Relaxed surfaces of Sr2GeO4 (P-3m1)

Miller indices refer to the conventional cell with roughly a = 7.1 Å, c = 5.5 Å. A slab's termination, or an adsorbate's site, needn't be the most stable one. Unless it was free, the lattice is the bulk crystal's, which may come from another functional.

A (02-21) slab (16 Ge, 64 O and 32 Sr atoms), relaxed in r2SCAN with the first 38 atoms held:
112
Lattice="13.1075 0 0 -3.8466 13.6704 0 0 0 26.1392" pbc="T T F"
Ge 9.575 6.382 11.462
Ge 7.652 13.218 11.462
Sr 0.392 1.954 11.727
Sr -0.57 5.372 11.727
Sr 5.984 5.372 11.727
Sr -1.531 8.79 11.727
Sr -2.493 12.207 11.727
Sr 4.061 12.207 11.727
Ge 2.393 4.362 11.992
Ge 0.47 11.197 11.992
O 11.348 0.977 12.535
O 10.193 5.084 12.535
O 9.425 7.813 12.535
O 8.27 11.919 12.535
O 3.861 4.775 12.843
O 1.937 11.61 12.843
O 4.407 1.24 13.076
Sr 9.261 2.606 13.07
O 1.007 3.972 13.063
O 2.484 8.075 13.076
Sr 7.338 9.441 13.07
O -0.916 10.807 13.063
O 1.554 0.437 13.296
O -0.37 7.272 13.296
O 8.329 0.128 13.605
O 7.174 4.234 13.605
O 6.406 6.963 13.605
O 5.25 11.069 13.605
Ge 3.021 0.85 14.147
Ge 1.098 7.685 14.147
Sr 5.022 3.257 14.412
Sr 4.061 6.675 14.412
Sr 10.615 6.675 14.412
Sr 3.099 10.092 14.412
Sr 2.138 13.51 14.412
Sr 8.691 13.51 14.412
Ge 7.024 5.664 14.677
Ge 5.1 12.5 14.677
O 6.399 5.472 7.857
O 4.421 12.346 7.883
O 3.545 4.58 8.038
O 1.534 11.581 8.022
O 10.379 4.161 8.131
Sr 8.904 13.565 8.148
O 9.034 8.678 8.155
O 11.141 1.438 8.381
O 8.31 11.413 8.383
Ge 4.999 5.045 8.824
Ge 2.991 11.953 8.836
Sr 8.168 4.235 8.895
Sr 7.171 7.485 8.911
Sr 8.908 0.696 8.983
Sr 1.515 4.286 8.952
Sr -0.353 10.788 8.97
Sr 6.008 10.918 8.956
Ge 10.961 2.995 9.243
Ge 8.945 9.986 9.258
O 5.652 3.701 9.898
O 4.791 6.549 9.871
O 3.634 10.585 9.885
O 2.863 13.432 9.92
O -0.599 3.411 10.033
O -2.617 10.432 10.039
O 9.553 2.65 10.352
O 7.549 9.569 10.362
O 11.019 6.788 10.542
O 6.217 12.819 10.542
O 9.094 13.623 10.469
Sr 4.681 1.384 10.634
O 8.124 5.986 10.571
Sr 2.761 8.105 10.667
O 2.523 2.967 10.88
O 1.788 5.68 10.933
O 0.64 9.754 10.935
O -0.156 12.444 10.876
O 2.851 2.293 15.204
O 1.704 6.367 15.206
O 0.968 9.08 15.259
O -0.2 13.273 15.264
Sr 0.73 3.942 15.473
Sr -1.189 10.663 15.505
O 5.579 5.259 15.597
O 8.474 6.061 15.569
O 6.535 12.898 15.597
O 3.658 12.094 15.67
O 9.049 2.478 15.778
O 7.046 9.397 15.787
O 6.108 1.614 16.1
O 4.09 8.636 16.106
O -2.161 8.346 16.241
O -3.218 12.285 16.219
O -0.143 1.462 16.254
O -1.3 5.498 16.268
Ge 7.654 2.061 16.882
Ge 5.637 9.052 16.896
Sr 10.591 1.129 17.184
Sr 3.844 1.259 17.169
Sr 9.428 4.562 17.228
Sr 1.976 7.761 17.187
Sr 8.43 7.812 17.244
Sr 7.691 11.351 17.156
Ge 0.5 0.094 17.303
Ge -1.508 7.001 17.315
O 8.289 0.634 17.756
O 5.458 10.609 17.758
O 7.564 3.369 17.984
O 6.22 7.886 18.008
Sr 3.848 12.153 17.992
O 1.957 0.466 18.117
O -0.054 7.467 18.101
O 10.2 6.575 18.282
O 8.331 13.371 18.256

A (02-21) slab (8 Ge, 32 O and 16 Sr atoms), relaxed in r2SCAN with the first 21 atoms held:
56
Lattice="7.1006 0 0 3.5503 12.6176 0 0 0 25.9191" pbc="T T F"
O 5.683 11.049 10.926
O 8.518 11.049 10.926
Ge 3.55 6.136 11.468
Sr 3.55 2.405 11.733
Sr 5.325 8.714 11.733
Sr 8.876 8.714 11.733
Ge 7.101 11.292 11.999
O 2.133 6.379 12.541
O 4.968 6.379 12.541
O 3.55 0.199 12.85
Sr 7.101 4.81 13.076
O 7.101 9.853 13.07
O 3.55 12.385 13.082
O 3.55 9.421 13.302
O 2.133 3.242 13.611
O 4.968 3.242 13.611
Ge 3.55 10.946 14.153
Sr 1.775 0.907 14.418
Sr 5.325 0.907 14.418
Sr 3.55 7.215 14.418
Ge 3.55 3.485 14.683
O 3.55 2.965 7.788
O 7.101 12.567 8.016
Sr 3.55 7.889 8.214
O 5.621 6.501 8.342
O 8.581 6.501 8.342
Ge 3.55 1.481 8.77
Sr 1.799 4.094 8.926
Sr 5.301 4.094 8.926
O 3.55 10.119 8.886
Sr 7.101 10.493 8.907
Ge 7.101 6.646 9.284
O 2.102 1.764 9.836
O 4.999 1.764 9.836
Sr 3.55 12.15 10.116
O 7.101 8.189 10.156
O 7.101 5.165 10.34
O 3.55 7.604 10.546
O 3.55 4.65 10.572
O 4.922 11.118 15.342
O 9.279 11.118 15.342
Sr 7.101 9.868 15.385
O 3.55 2.011 15.63
O 3.55 5.025 15.572
O 7.101 4.569 15.924
O 7.101 1.49 16.094
O 4.978 7.919 16.543
O 9.223 7.919 16.543
Ge 7.101 3.004 17.02
Sr 1.821 5.352 17.152
Sr 5.28 5.352 17.152
Ge 3.55 8.624 17.233
Sr 3.55 12.031 17.242
O 1.436 3.268 17.944
O 5.665 3.268 17.944
O 3.55 9.906 18.313

A (10-10) slab (4 Ge, 16 O and 8 Sr atoms), relaxed in r2SCAN with the first 10 atoms held:
28
Lattice="5.5088 0 0 0 7.1006 0 0 0 27.6986" pbc="T T F"
Ge 0.374 0 11.8
O 4.137 0 11.8
O 1.109 1.417 12.618
O 1.109 5.683 12.618
Sr 2.754 0 13.849
Sr 0 3.55 13.849
O 4.4 1.417 15.081
O 4.4 5.683 15.081
O 1.372 0 15.899
Ge 5.135 0 15.899
Sr 2.716 3.55 7.572
O 4.215 2.22 8.667
O 4.215 4.881 8.667
O 1.297 3.55 9.403
Ge 5.045 3.55 9.531
O 1.15 0 10.224
Sr 2.729 1.745 10.673
Sr 2.729 5.356 10.673
O 4.419 3.55 11.188
O 1.141 3.55 16.34
Sr 2.789 1.85 16.987
Sr 2.789 5.251 16.987
O 4.347 0 17.509
Ge 0.399 3.55 17.989
O 4.18 3.55 17.961
O 1.047 2.078 18.758
O 1.047 5.023 18.758
Sr 0.202 0 19.321

A (11-20) slab (12 Ge, 48 O and 24 Sr atoms), relaxed in r2SCAN:
84
Lattice="11.0177 0 0 0 12.2986 0 0 0 26.0509" pbc="T T F"
Sr 8.218 2.975 7.625
Sr 2.8 9.324 7.625
O 1.042 4.567 7.85
O 9.976 7.732 7.85
O 6.757 4.648 7.969
O 4.26 7.651 7.969
Sr 2.698 5.917 8.919
Sr 8.319 6.381 8.919
O 9.569 3.954 9.211
O 1.448 8.345 9.211
Ge 0.353 3.891 9.27
Ge 10.665 8.408 9.27
O 6.7 2.308 9.401
O 4.219 4.01 9.424
Ge 5.938 4.027 9.423
Ge 5.08 8.272 9.423
O 6.799 8.289 9.424
O 4.318 9.99 9.401
O 0.848 2.194 9.563
O 10.17 10.105 9.563
Sr 5.509 0 10.026
Sr 0 0 10.105
O 1.061 4.818 10.668
O 9.956 7.481 10.668
O 6.667 4.91 10.785
O 4.351 7.389 10.785
Sr 2.703 3.081 11.07
Sr 8.314 9.218 11.07
Sr 8.342 3.258 11.207
Sr 2.675 9.041 11.207
O 4.412 1.281 11.646
O 6.606 11.018 11.646
O 9.805 1.289 11.676
O 1.213 11.009 11.676
Sr 8.192 0.039 13.025
O 1.358 1.979 13.025
Ge 10.64 2.121 13.025
Ge 5.117 2.199 13.025
O 6.864 2.155 13.025
O 4.307 3.759 13.025
O 9.97 3.771 13.025
Sr 0 6.149 13.025
Sr 5.509 6.149 13.025
O 1.048 8.528 13.025
O 6.711 8.54 13.025
O 4.153 10.144 13.025
Ge 5.9 10.1 13.025
Ge 0.378 10.178 13.025
O 9.66 10.32 13.025
Sr 2.826 12.259 13.025
O 4.412 1.281 14.405
O 9.805 1.289 14.375
O 1.213 11.009 14.375
O 6.606 11.018 14.405
Sr 8.342 3.258 14.844
Sr 2.675 9.041 14.844
Sr 2.703 3.081 14.98
Sr 8.314 9.218 14.98
O 6.667 4.91 15.266
O 4.351 7.389 15.266
O 1.061 4.818 15.383
O 9.956 7.481 15.383
Sr 0 0 15.946
Sr 5.509 0 16.025
O 0.848 2.194 16.488
O 10.17 10.105 16.488
O 4.219 4.01 16.627
Ge 5.938 4.027 16.628
Ge 5.08 8.272 16.628
O 6.799 8.289 16.627
O 6.7 2.308 16.65
O 4.318 9.99 16.65
Ge 0.353 3.891 16.781
O 9.569 3.954 16.84
O 1.448 8.345 16.84
Ge 10.665 8.408 16.781
Sr 2.698 5.917 17.132
Sr 8.319 6.381 17.132
O 6.757 4.648 18.082
O 4.26 7.651 18.082
O 1.042 4.567 18.201
O 9.976 7.732 18.201
Sr 8.218 2.975 18.426
Sr 2.8 9.324 18.426

A (11-21) slab (16 Ge, 64 O and 32 Sr atoms), relaxed in r2SCAN with the first 44 atoms held:
112
Lattice="8.987 0 0 -1.1434 17.9376 0 0 0 27.337" pbc="T T F"
O 1.964 3.779 11.733
O 1.392 12.748 11.733
O 4.605 2.423 11.885
O 6.05 7.81 11.876
O 4.033 11.392 11.885
O 5.479 16.779 11.876
Ge 5.381 6.194 12.274
Ge 4.809 15.163 12.274
Sr 0 0 12.476
Sr 4.493 0 12.476
Sr -0.286 4.484 12.476
Sr -0.572 8.969 12.476
Sr 3.922 8.969 12.476
Sr -0.858 13.453 12.476
Ge 3.034 2.775 12.679
Ge 2.463 11.743 12.679
O 2.365 1.158 13.077
O 3.811 6.545 13.067
O 1.793 10.127 13.077
O 3.239 15.514 13.067
O 6.451 5.19 13.22
O 5.88 14.159 13.22
O 8.307 2.326 13.668
O 7.736 11.295 13.668
Sr 5.896 2.9 13.968
Sr 5.324 11.869 13.968
O 3.485 3.474 14.268
O 2.913 12.443 14.268
O 5.341 0.61 14.717
O 4.769 9.579 14.717
O 0.44 4.642 14.86
O 7.41 8.224 14.87
O -0.131 13.611 14.86
O 6.838 17.192 14.87
Ge 8.758 3.026 15.258
Ge 8.186 11.995 15.258
Sr 3.091 1.316 15.461
Sr 2.805 5.8 15.461
Sr 7.299 5.8 15.461
Sr 2.519 10.285 15.461
Sr 2.233 14.769 15.461
Sr 6.727 14.769 15.461
Ge 5.839 8.575 15.663
Ge 5.268 17.544 15.663
O 2.32 0.052 7.666
Sr 8.16 9.169 7.99
Sr -1.136 17.913 8.07
O 7.737 7.045 8.703
O 6.971 15.792 8.725
O 2.965 11.179 8.837
O 1.247 5.553 8.962
O 0.612 14.527 8.975
O 7.098 1.107 9.07
O 3.408 2.254 9.149
O 6.407 10.001 9.053
Ge 2.792 0.599 9.236
Sr 1.109 3.087 9.437
Sr 0.628 12.28 9.418
Sr 5.611 7.729 9.516
Sr 4.973 16.933 9.466
Ge 2.419 9.764 9.575
Sr 5.686 2.963 9.735
Ge -0.282 5.979 9.71
O 0.714 9.748 9.713
Ge -0.946 14.894 9.728
Sr 5.231 12.161 9.826
O 1.195 0.734 10.098
O 7.973 4.413 10.106
O 3.288 8.42 10.111
O 7.459 13.21 10.095
O 2.698 17.43 10.16
O 4.984 5.573 10.665
O 4.401 14.454 10.69
Sr 2.595 5.981 10.89
Sr 1.999 15.192 10.857
O 0.162 6.742 11.3
O -0.492 15.587 11.316
O 6.628 12.359 16.034
O 4.567 15.95 15.999
O 7.191 3.427 16.073
O 5.165 6.977 16.131
O 0.789 2.077 16.327
O 0.278 11.082 16.279
O 1.929 8.056 16.531
O 1.593 17.135 16.73
Sr -0.375 8.83 17.068
O 6.893 0.317 17.199
O 6.212 9.314 17.237
Sr -0.889 17.576 17.166
O 3.238 13.305 17.4
O 3.814 1.703 17.837
O 1.446 5.03 17.783
O 3.315 10.153 17.806
Sr 5.113 11.663 17.804
O 7.199 15.358 17.847
O 7.768 6.391 17.899
Sr 6.236 2.27 18.072
Ge 2.415 8.653 18.196
Ge -0.171 5.091 18.272
Sr 4.379 15.274 18.339
Ge 2.078 17.928 18.293
Sr 1.523 11.877 18.411
Sr 5.509 7.416 18.543
Sr 1.67 2.689 18.63
O 0.978 9.375 18.903
Ge 7.437 14.024 18.898
O 1.648 0.395 18.994
O 8.23 3.71 19.081
O 3.336 7.501 19.075
O 3.249 17.119 19.218
O -0.066 13.393 19.303
O 5.922 13.395 19.347

A (20-21) slab (16 Ge, 64 O and 32 Sr atoms), relaxed in r2SCAN with the first 54 atoms held:
112
Lattice="13.1075 0 0 3.8466 13.6704 0 0 0 26.1392" pbc="T T F"
Ge 10.87 0.63 11.098
Ge 12.793 7.465 11.098
O 10.252 2.276 11.454
O 3.477 2.71 11.506
O 13.272 3.642 11.459
O 11.408 6.382 11.454
O 12.176 9.111 11.454
O 5.4 9.545 11.506
O 15.195 10.477 11.459
O 13.331 13.217 11.454
Sr 1.354 1.463 11.727
Sr 7.907 1.463 11.727
Sr 2.315 4.881 11.727
Sr 3.277 8.298 11.727
Sr 9.831 8.298 11.727
Sr 4.239 11.716 11.727
O 12.338 0.217 11.949
O 14.261 7.052 11.949
O 5.562 0.651 12
O 6.33 3.379 12
O 4.466 6.12 11.995
O 7.486 7.486 12
O 8.254 10.215 12
O 6.39 12.955 11.995
Ge 4.945 2.297 12.357
Ge 6.868 9.132 12.357
Sr 11.184 4.229 13.07
Sr 13.108 11.065 13.07
Ge 4.316 6.162 13.782
Ge 6.24 12.997 13.782
O 1.775 0.973 14.139
O 4.795 2.339 14.144
O 2.931 5.079 14.139
O 3.699 7.808 14.139
O 6.718 9.174 14.144
O 4.854 11.914 14.139
O 8.107 1.407 14.191
O 10.031 8.242 14.191
Sr 5.984 0.16 14.412
Sr 12.538 0.16 14.412
Sr 6.946 3.578 14.412
Sr 7.907 6.995 14.412
Sr 14.461 6.995 14.412
Sr 8.869 10.413 14.412
O 5.784 5.749 14.633
O 7.707 12.584 14.633
O 10.961 2.077 14.685
O 9.097 4.817 14.68
O 12.116 6.183 14.685
O 12.884 8.912 14.685
O 11.02 11.652 14.68
O 14.039 13.018 14.685
Ge 9.575 0.994 15.042
Ge 11.498 7.829 15.042
Sr 12.872 0.063 8.354
O 11.965 3.861 8.748
O 13.993 10.966 8.737
O 4.839 0.804 8.771
O 5.638 3.551 8.785
O 6.837 7.702 8.783
O 7.584 10.441 8.761
Ge 6.104 1.926 8.922
Sr 3.257 2.816 8.936
Ge 8.112 8.825 8.878
Sr 5.2 9.562 8.955
O 7.734 1.484 9.142
Sr 10.858 6.052 9.107
O 9.73 8.355 9.074
Sr 11.906 9.677 9.104
Sr 9.778 2.96 9.16
Sr 12.593 12.866 9.159
O 10.919 0.617 9.316
O 0.936 1.865 9.297
O 1.729 4.498 9.334
O 12.815 7.455 9.347
O 3.001 8.928 9.336
O 3.69 11.591 9.302
Ge 13.395 3.571 9.674
Ge 15.359 10.469 9.672
O 8.885 4.936 9.811
O 10.792 11.655 9.811
Sr 6.724 5.536 10.485
Sr 8.647 12.271 10.487
Sr 2.537 3.023 15.652
Sr 4.461 9.758 15.654
O 13.5 3.639 16.328
O 15.406 10.358 16.328
Ge 8.932 4.825 16.467
Ge 10.897 11.723 16.465
O 9.526 1.007 16.824
O 7.495 3.703 16.838
O 8.183 6.366 16.803
O 11.477 7.838 16.792
O 9.455 10.795 16.805
O 10.248 13.429 16.842
O 12.711 0.139 16.997
Sr 11.699 2.428 16.98
Sr 12.386 5.616 17.035
Sr 13.433 9.242 17.032
Sr 14.513 12.334 16.979
O 14.561 6.939 17.065
Sr 5.984 5.731 17.184
Sr 7.927 12.478 17.203
Ge 5.08 13.367 17.217
Ge 3.072 6.469 17.261
O 2.499 0.819 17.369
O 10.299 4.328 17.402
O 3.6 4.853 17.378
O 4.347 7.592 17.356
O 12.327 11.433 17.391
O 5.547 11.743 17.355
Sr 7.573 1.561 17.785
